Relaxed structures from a DFT study of the Ti-terminated rock-salt TiN(111) / C11b MoSi2(110) junction

They can include metastable forms and reference structures, such as a clean host or a free molecule. Learned potentials proposed many of the starting structures, and made any amorphous part.

The stack (15 Mo, 28 N, 30 Si and 35 Ti atoms), relaxed in r2SCAN under constraints:
108
Lattice="7.8772 0 0 -3.9478 6.8165 0 0 0 35" pbc="T T F"
Ti 0 0.002 6.5
Ti 5.062 0.976 6.5
Ti 2.248 1.95 6.5
Ti -0.567 2.924 6.5
Ti 4.496 3.898 6.5
Ti 1.681 4.871 6.5
Ti -1.133 5.845 6.5
N 1.687 0.327 7.726
N 6.75 1.301 7.726
N 3.935 2.274 7.726
N 1.121 3.248 7.726
N -1.694 4.222 7.726
N 3.369 5.196 7.726
N 0.554 6.169 7.726
Ti 3.375 0.651 8.952
Ti 0.56 1.625 8.952
Ti 5.623 2.599 8.952
Ti 2.808 3.572 8.952
Ti -0.006 4.546 8.952
Ti -2.821 5.52 8.952
Ti 2.242 6.494 8.952
N 0 0.002 10.178
N 5.062 0.975 10.178
N 2.248 1.949 10.178
N -0.567 2.923 10.178
N 4.496 3.897 10.178
N 1.681 4.871 10.178
N -1.133 5.844 10.178
Ti 1.686 0.325 11.422
Ti 6.756 1.294 11.42
Ti 3.938 2.272 11.42
Ti 1.117 3.255 11.416
Ti -1.692 4.222 11.411
Ti 3.361 5.186 11.42
Ti 0.555 6.177 11.421
N 3.379 0.651 12.642
N 0.561 1.62 12.64
N 5.623 2.594 12.634
N 2.805 3.574 12.641
N -0.002 4.546 12.638
N -2.821 5.523 12.634
N 2.244 6.496 12.651
Ti 7.868 0 13.911
Ti 5.059 0.966 13.905
Ti 2.252 1.95 13.856
Ti -0.564 2.913 13.876
Ti 4.494 3.904 13.875
Ti 1.688 4.881 13.899
Ti -1.124 5.843 13.876
N -1.695 4.219 15.022
N 1.676 0.304 15.103
N 6.769 1.292 15.13
N 3.967 2.276 15.1
N 1.103 3.267 15.102
N 3.356 5.185 15.13
N 0.55 6.188 15.143
Ti 5.683 2.618 16.238
Ti 2.802 3.514 16.247
Ti -0.062 4.575 16.243
Ti -2.822 5.464 16.248
Ti 3.314 0.701 16.291
Ti 0.62 1.645 16.296
Ti 2.253 6.505 16.345
Si -1.71 4.25 18.435
Si 2.231 1.99 18.452
Mo 4.801 1.916 18.638
Si -0.52 2 18.554
Mo 0.98 4.234 18.648
Si 3.587 4.279 18.564
Si -0.374 6.396 18.557
Mo -3.07 6.576 18.636
Si 2.212 6.494 18.811
Si 1.57 0.835 20.813
Si 4.191 0.835 20.841
Si 0.255 3.105 20.818
Si 5.492 3.103 20.81
Mo -1.066 5.372 20.836
Si 4.201 5.387 20.835
Mo 6.82 0.85 20.881
Mo 2.885 3.095 20.859
Si 1.558 5.339 20.893
Si -0.404 1.961 23.112
Si 2.234 1.974 23.091
Mo 4.852 1.964 23.117
Si -1.714 4.249 23.096
Mo 0.903 4.236 23.118
Si 3.529 4.223 23.093
Mo -3.033 6.511 23.115
Si -0.42 6.497 23.094
Si 2.224 6.525 23.113
Si 1.56 0.814 25.364
Si 4.203 0.844 25.364
Mo 6.82 0.829 25.364
Si 0.261 3.116 25.364
Mo 2.879 3.101 25.364
Si 5.496 3.086 25.364
Mo -1.063 5.373 25.364
Si 1.554 5.358 25.364
Si 4.197 5.388 25.364
Si -0.411 1.95 27.624
Si 2.232 1.98 27.624
Mo 4.849 1.965 27.624
Mo 0.908 4.237 27.624
Si 3.525 4.222 27.624
Si -1.709 4.252 27.624
Mo -3.034 6.509 27.624
Si -0.417 6.494 27.624
Si 2.226 6.524 27.624

The stack (15 Mo, 28 N, 30 Si and 35 Ti atoms, net moment 7.1 μB), relaxed in r2SCAN under constraints:
108
Lattice="7.8772 0 0 -3.9478 6.8165 0 0 0 35" pbc="T T F"
Ti 0 0.002 6.5
Ti 5.062 0.976 6.5
Ti 2.248 1.95 6.5
Ti -0.567 2.924 6.5
Ti 4.496 3.898 6.5
Ti 1.681 4.871 6.5
Ti -1.133 5.845 6.5
N 1.687 0.327 7.726
N 6.75 1.301 7.726
N 3.935 2.274 7.726
N 1.121 3.248 7.726
N -1.694 4.222 7.726
N 3.369 5.196 7.726
N 0.554 6.169 7.726
Ti 3.375 0.651 8.952
Ti 0.56 1.625 8.952
Ti 5.623 2.599 8.952
Ti 2.808 3.572 8.952
Ti -0.006 4.546 8.952
Ti -2.821 5.52 8.952
Ti 2.242 6.494 8.952
N 0 0.002 10.178
N 5.062 0.975 10.178
N 2.248 1.949 10.178
N -0.567 2.923 10.178
N 4.496 3.897 10.178
N 1.681 4.871 10.178
N -1.133 5.844 10.178
Ti 1.685 0.326 11.42
Ti 6.755 1.295 11.418
Ti 3.938 2.271 11.417
Ti 1.118 3.255 11.413
Ti -1.692 4.222 11.409
Ti 3.362 5.188 11.418
Ti 0.555 6.175 11.419
N 3.38 0.651 12.645
N 0.561 1.62 12.643
N 5.623 2.594 12.637
N 2.805 3.573 12.644
N -0.002 4.546 12.641
N -2.821 5.523 12.637
N 2.244 6.496 12.653
Ti 7.868 0 13.913
Ti 5.06 0.965 13.907
Ti 2.253 1.95 13.86
Ti -0.563 2.912 13.876
Ti 4.496 3.903 13.877
Ti 1.689 4.881 13.901
Ti -1.124 5.843 13.877
N -1.695 4.218 15.022
N 1.677 0.304 15.103
N 6.77 1.292 15.129
N 3.967 2.274 15.1
N 1.104 3.265 15.102
N 3.357 5.184 15.13
N 0.55 6.187 15.144
Ti 5.684 2.617 16.239
Ti 2.804 3.514 16.248
Ti -0.062 4.573 16.243
Ti 3.316 0.699 16.291
Ti 0.62 1.644 16.297
Ti -2.821 5.464 16.25
Ti 2.255 6.503 16.346
Si -1.71 4.251 18.435
Si 2.231 1.991 18.453
Mo 4.801 1.917 18.639
Si -0.52 2.001 18.554
Mo 0.98 4.236 18.649
Si 3.585 4.281 18.565
Si -0.376 6.397 18.56
Mo -3.07 6.577 18.637
Si 2.211 6.496 18.813
Si 1.569 0.836 20.814
Si 4.191 0.835 20.842
Si 0.255 3.105 20.818
Si 5.492 3.104 20.811
Mo -1.066 5.373 20.837
Si 4.201 5.388 20.836
Mo 6.82 0.851 20.882
Mo 2.884 3.096 20.86
Si 1.558 5.34 20.894
Si -0.404 1.961 23.112
Si 2.234 1.974 23.091
Mo 4.852 1.964 23.118
Si -1.714 4.249 23.096
Mo 0.903 4.237 23.118
Si 3.529 4.223 23.094
Mo -3.033 6.511 23.115
Si -0.419 6.497 23.094
Si 2.224 6.525 23.113
Si 1.56 0.814 25.364
Si 4.203 0.844 25.364
Mo 6.82 0.829 25.364
Si 0.261 3.116 25.364
Mo 2.879 3.101 25.364
Si 5.496 3.086 25.364
Mo -1.063 5.373 25.364
Si 1.554 5.358 25.364
Si 4.197 5.388 25.364
Si -0.411 1.95 27.624
Si 2.232 1.98 27.624
Mo 4.849 1.965 27.624
Mo 0.908 4.237 27.624
Si 3.525 4.222 27.624
Si -1.709 4.252 27.624
Mo -3.034 6.509 27.624
Si -0.417 6.494 27.624
Si 2.226 6.524 27.624

One of the parted halves (28 N and 35 Ti atoms), relaxed in r2SCAN with the first 28 atoms held:
63
Lattice="7.8772 0 0 -3.9478 6.8165 0 0 0 35" pbc="T T F"
Ti 0 0.002 6.5
Ti 5.062 0.976 6.5
Ti 2.248 1.95 6.5
Ti -0.567 2.924 6.5
Ti 4.496 3.898 6.5
Ti 1.681 4.871 6.5
Ti -1.133 5.845 6.5
N 1.687 0.327 7.726
N 6.75 1.301 7.726
N 3.935 2.274 7.726
N 1.121 3.248 7.726
N -1.694 4.222 7.726
N 3.369 5.196 7.726
N 0.554 6.169 7.726
Ti 3.375 0.651 8.952
Ti 0.56 1.625 8.952
Ti 5.623 2.599 8.952
Ti 2.808 3.572 8.952
Ti -0.006 4.546 8.952
Ti -2.821 5.52 8.952
Ti 2.242 6.494 8.952
N 0 0.002 10.178
N 5.062 0.975 10.178
N 2.248 1.949 10.178
N -0.567 2.923 10.178
N 4.496 3.897 10.178
N 1.681 4.871 10.178
N -1.133 5.844 10.178
Ti 1.688 0.326 11.413
Ti 6.751 1.3 11.412
Ti 3.935 2.273 11.412
Ti 1.121 3.248 11.412
Ti -1.694 4.221 11.412
Ti 3.369 5.195 11.412
Ti 0.554 6.169 11.412
N 3.375 0.65 12.632
N 0.561 1.624 12.632
N 5.623 2.598 12.632
N 2.808 3.572 12.632
N -0.006 4.545 12.632
N -2.821 5.519 12.632
N 2.242 6.493 12.632
Ti 0 0 13.885
Ti 5.062 0.975 13.885
Ti 2.248 1.948 13.885
Ti -0.566 2.922 13.885
Ti 4.496 3.896 13.885
Ti 1.682 4.869 13.885
Ti -1.133 5.844 13.885
N 1.687 0.326 15.121
N 6.75 1.299 15.12
N 3.935 2.273 15.12
N 1.121 3.247 15.12
N -1.694 4.22 15.12
N 3.369 5.194 15.12
N 0.554 6.168 15.12
Ti 3.374 0.65 16.225
Ti 0.56 1.624 16.225
Ti 5.622 2.597 16.225
Ti 2.808 3.571 16.225
Ti -0.007 4.545 16.225
Ti -2.821 5.519 16.225
Ti 2.242 6.492 16.224

One of the parted halves (28 N and 35 Ti atoms, net moment 13.4 μB), relaxed in r2SCAN with the first 28 atoms held:
63
Lattice="7.8772 0 0 -3.9478 6.8165 0 0 0 35" pbc="T T F"
Ti 0 0.002 6.5
Ti 5.062 0.976 6.5
Ti 2.248 1.95 6.5
Ti -0.567 2.924 6.5
Ti 4.496 3.898 6.5
Ti 1.681 4.871 6.5
Ti -1.133 5.845 6.5
N 1.687 0.327 7.726
N 6.75 1.301 7.726
N 3.935 2.274 7.726
N 1.121 3.248 7.726
N -1.694 4.222 7.726
N 3.369 5.196 7.726
N 0.554 6.169 7.726
Ti 3.375 0.651 8.952
Ti 0.56 1.625 8.952
Ti 5.623 2.599 8.952
Ti 2.808 3.572 8.952
Ti -0.006 4.546 8.952
Ti -2.821 5.52 8.952
Ti 2.242 6.494 8.952
N 0 0.002 10.178
N 5.062 0.975 10.178
N 2.248 1.949 10.178
N -0.567 2.923 10.178
N 4.496 3.897 10.178
N 1.681 4.871 10.178
N -1.133 5.844 10.178
Ti 1.688 0.326 11.408
Ti 6.751 1.301 11.408
Ti 3.935 2.273 11.409
Ti 1.12 3.247 11.408
Ti -1.694 4.22 11.409
Ti 3.369 5.194 11.408
Ti 0.554 6.17 11.408
N 3.376 0.65 12.64
N 0.561 1.624 12.64
N 5.623 2.598 12.64
N 2.809 3.572 12.64
N -0.006 4.546 12.64
N -2.821 5.519 12.639
N 2.242 6.493 12.639
Ti 0 0.001 13.885
Ti 5.063 0.975 13.885
Ti 2.249 1.948 13.885
Ti -0.566 2.922 13.886
Ti 4.496 3.896 13.887
Ti 1.682 4.869 13.886
Ti -1.133 5.844 13.885
N 1.688 0.326 15.115
N 6.75 1.3 15.115
N 3.936 2.273 15.116
N 1.121 3.247 15.116
N -1.694 4.221 15.115
N 3.369 5.195 15.115
N 0.555 6.168 15.115
Ti 3.376 0.65 16.244
Ti 0.56 1.624 16.243
Ti 5.623 2.597 16.244
Ti 2.809 3.573 16.244
Ti -0.007 4.545 16.242
Ti -2.82 5.52 16.243
Ti 2.242 6.493 16.244

One of the parted halves (15 Mo and 30 Si atoms), relaxed in r2SCAN with the first 18 atoms held:
45
Lattice="7.8772 0 0 -3.9478 6.8165 0 0 0 35" pbc="T T F"
Si 1.56 0.814 25.364
Si 4.203 0.844 25.364
Mo 6.82 0.829 25.364
Si 0.261 3.116 25.364
Mo 2.879 3.101 25.364
Si 5.496 3.086 25.364
Mo -1.063 5.373 25.364
Si 1.554 5.358 25.364
Si 4.197 5.388 25.364
Si -0.411 1.95 27.624
Si 2.232 1.98 27.624
Mo 4.849 1.965 27.624
Mo 0.908 4.237 27.624
Si 3.525 4.222 27.624
Si -1.709 4.252 27.624
Mo -3.034 6.509 27.624
Si -0.417 6.494 27.624
Si 2.226 6.524 27.624
Si -0.415 1.936 18.596
Si 2.243 1.992 18.596
Si 3.52 4.209 18.596
Si -1.699 4.264 18.596
Si -0.421 6.48 18.596
Si 2.236 6.537 18.596
Mo 4.852 1.964 18.684
Mo 0.91 4.236 18.684
Mo -3.031 6.509 18.684
Si 1.561 0.81 20.825
Si 4.207 0.846 20.825
Si 0.265 3.118 20.826
Si 5.496 3.082 20.826
Si 1.554 5.355 20.825
Si 4.201 5.391 20.825
Mo 6.822 0.828 20.871
Mo 2.881 3.101 20.871
Mo -1.061 5.373 20.871
Si -0.406 1.956 23.102
Si 2.23 1.973 23.102
Mo 4.851 1.965 23.116
Si -1.712 4.245 23.102
Mo 0.909 4.237 23.116
Si 3.53 4.229 23.102
Mo -3.033 6.509 23.116
Si -0.412 6.501 23.102
Si 2.224 6.517 23.102
